Relaxed structures: Fm-3m PbSe(111) on R-3m TlSbTe2(0001)

2 cells of PbSe(111) on 2 of TlSbTe2(0001), with [1-10] along [11-20]; the film is strained by +2.4% and +2.4% in the plane and −3.0% along its normal. The learned potential PET-MAD placed the film on the substrate, for up to three pairs of terminations. DFT then relaxed up to 6 Å on each side of the interface, with the rest of the substrate held and the rest of the film rigid, and the same atoms of each slab alone.

The interface (14 Pb, 6 Sb, 14 Se, 12 Te and 6 Tl atoms), relaxed in r2SCAN+rVV10:
52
Lattice="-2.2243 3.8526 0 -6.6729 -3.8526 0 0 0 60.48" pbc="T T F"
Tl -4.423 0.004 6.721
Te -6.685 -1.289 8.622
Te -4.432 2.573 8.673
Sb -4.474 -2.582 10.232
Sb -2.278 1.248 10.56
Te -4.449 0 12.146
Te 0 0 12.146
Tl -6.673 -1.284 14.307
Tl -2.224 -1.284 14.307
Te -4.449 -2.568 16.469
Te -2.224 1.284 16.469
Sb -4.449 0 18.185
Sb 0 0 18.185
Te -6.673 -1.284 19.901
Te -2.224 -1.284 19.901
Tl -4.449 -2.568 22.063
Tl -2.224 1.284 22.063
Te -2.238 3.844 24.24
Te -4.426 0.013 24.258
Sb -4.444 2.569 25.931
Sb -6.695 -1.297 26.022
Te -6.717 1.258 27.687
Te -2.19 1.303 27.718
Tl -4.437 0.005 29.89
Pb -2.258 3.831 29.971
Se -6.747 -1.328 31.565
Se -4.356 2.62 31.637
Pb -6.684 1.275 33.346
Pb -2.225 1.281 33.31
Se -4.48 -0.02 35.028
Se -8.84 0.031 35.068
Pb -6.666 -1.282 36.777
Pb -4.441 2.57 36.777
Se -6.666 1.286 38.498
Se -2.217 1.286 38.498
Pb -8.89 0.002 40.219
Pb -4.441 0.002 40.219
Se -6.666 -1.282 41.94
Se -4.441 2.57 41.94
Pb -6.666 1.286 43.66
Pb -2.217 1.286 43.66
Se -8.89 0.002 45.381
Se -4.441 0.002 45.381
Pb -6.666 -1.282 47.102
Pb -4.441 2.57 47.102
Se -2.293 1.242 48.795
Se -6.591 1.329 48.863
Pb -4.416 0.016 50.505
Pb -6.613 -3.813 50.61
Se -6.771 -1.337 52.243
Se -2.067 -1.192 52.37
Pb -2.095 1.36 53.726

The strained slab of Fm-3m PbSe(111) alone (14 Pb and 14 Se atoms), relaxed in r2SCAN+rVV10:
28
Lattice="-2.2243 3.8526 0 -6.6729 -3.8526 0 0 0 38.4" pbc="T T F"
Pb -2.308 3.8 7.466
Se -6.751 -1.333 8.778
Se -4.33 2.634 8.892
Pb -2.263 1.26 10.53
Pb -6.68 1.275 10.654
Se -4.482 -0.023 12.285
Se -8.799 0.053 12.338
Pb -6.652 -1.277 14.043
Pb -4.428 2.576 14.043
Se -6.652 1.292 15.763
Se -2.204 1.292 15.763
Pb -8.877 0.008 17.484
Pb -4.428 0.008 17.484
Se -6.652 -1.277 19.205
Se -4.428 2.576 19.205
Pb -6.652 1.292 20.925
Pb -2.204 1.292 20.925
Se -8.877 0.008 22.646
Se -4.428 0.008 22.646
Pb -6.652 -1.277 24.367
Pb -4.428 2.576 24.367
Se -2.28 1.248 26.06
Se -6.578 1.335 26.128
Pb -4.402 0.022 27.77
Pb -6.6 -3.807 27.876
Se -6.758 -1.331 29.509
Se -4.278 2.666 29.635
Pb -2.082 1.366 30.991
